Relaxed structures: Cu2SiSe3

Biaxial strain was applied to Cu2SiSe3 in the (001) plane. Positive strain is tensile. Indices refer to the conventional cell of the ordered crystal (P21/c). The atoms and the rest of the lattice relaxed, so that the only stress is the imposed one.

Cu2SiSe3 (P21/c), relaxed in PBEsol (VASP):
{"group": "P2_1/c", "cell": {"a": 6.338, "b": 6.421, "c": 13.38, "beta": 117.72}, "sites": [["Cu", "4e", 0.0011, 0.156, 0.6588], ["Cu", "4e", 0.2596, 0.0229, 0.2567], ["Se", "4e", 0.0224, 0.2212, 0.3377], ["Se", "4e", 0.3095, 0.7014, 0.5109], ["Se", "4e", 0.3868, 0.2017, 0.6653], ["Si", "4e", 0.3361, 0.161, 0.0004]]}

Cu2SiSe3 (P21/c), -1.5% biaxial strain in the (001) plane, relaxed in PBEsol (VASP):
{"group": "P2_1/c", "cell": {"a": 6.243, "b": 6.326, "c": 13.504, "beta": 116.98}, "sites": [["Cu", "4e", 0.0006, 0.6549, 0.8424], ["Cu", "4e", 0.2607, 0.026, 0.2572], ["Se", "4e", 0.0225, 0.2251, 0.3375], ["Se", "4e", 0.306, 0.7054, 0.5114], ["Se", "4e", 0.388, 0.2018, 0.6634], ["Si", "4e", 0.3348, 0.1611, 0.9995]]}

Cu2SiSe3 (P21/c), -0.75% biaxial strain in the (001) plane, relaxed in PBEsol (VASP):
{"group": "P2_1/c", "cell": {"a": 6.29, "b": 6.374, "c": 13.433, "beta": 117.36}, "sites": [["Cu", "4e", 0.0001, 0.1555, 0.6582], ["Cu", "4e", 0.2602, 0.0246, 0.257], ["Se", "4e", 0.0222, 0.2231, 0.3376], ["Se", "4e", 0.3079, 0.7034, 0.5112], ["Se", "4e", 0.3872, 0.2014, 0.6643], ["Si", "4e", 0.3355, 0.1611, 0.9999]]}

Cu2SiSe3 (P21/c), +0.75% biaxial strain in the (001) plane, relaxed in PBEsol (VASP):
{"group": "P2_1/c", "cell": {"a": 6.385, "b": 6.47, "c": 13.32, "beta": 118.11}, "sites": [["Cu", "4e", 0.0023, 0.1567, 0.6593], ["Cu", "4e", 0.2587, 0.0211, 0.2565], ["Se", "4e", 0.0228, 0.2191, 0.3378], ["Se", "4e", 0.3111, 0.6992, 0.5106], ["Se", "4e", 0.3867, 0.2023, 0.6664], ["Si", "4e", 0.3368, 0.1611, 0.0008]]}

Cu2SiSe3 (P21/c), +1.5% biaxial strain in the (001) plane, relaxed in PBEsol (VASP):
{"group": "P2_1/c", "cell": {"a": 6.433, "b": 6.518, "c": 13.275, "beta": 118.46}, "sites": [["Cu", "4e", 0.0034, 0.1576, 0.6598], ["Cu", "4e", 0.2575, 0.0182, 0.2557], ["Se", "4e", 0.0236, 0.2168, 0.338], ["Se", "4e", 0.3126, 0.6972, 0.5101], ["Se", "4e", 0.3866, 0.2035, 0.6676], ["Si", "4e", 0.3375, 0.161, 0.0014]]}

Cu2SiSe3 (P21/c), +1.5% biaxial strain in the (001) plane, other dimensions held, relaxed in PBEsol (VASP):
{"group": "P2_1/c", "cell": {"a": 6.433, "b": 6.518, "c": 13.425, "beta": 118.08}, "sites": [["Cu", "4e", 0.0045, 0.1601, 0.6611], ["Cu", "4e", 0.2574, 0.0141, 0.2547], ["Se", "4e", 0.0276, 0.2151, 0.3384], ["Se", "4e", 0.3092, 0.6965, 0.5076], ["Se", "4e", 0.3858, 0.2066, 0.6665], ["Si", "4e", 0.3373, 0.1618, 0.0009]]}
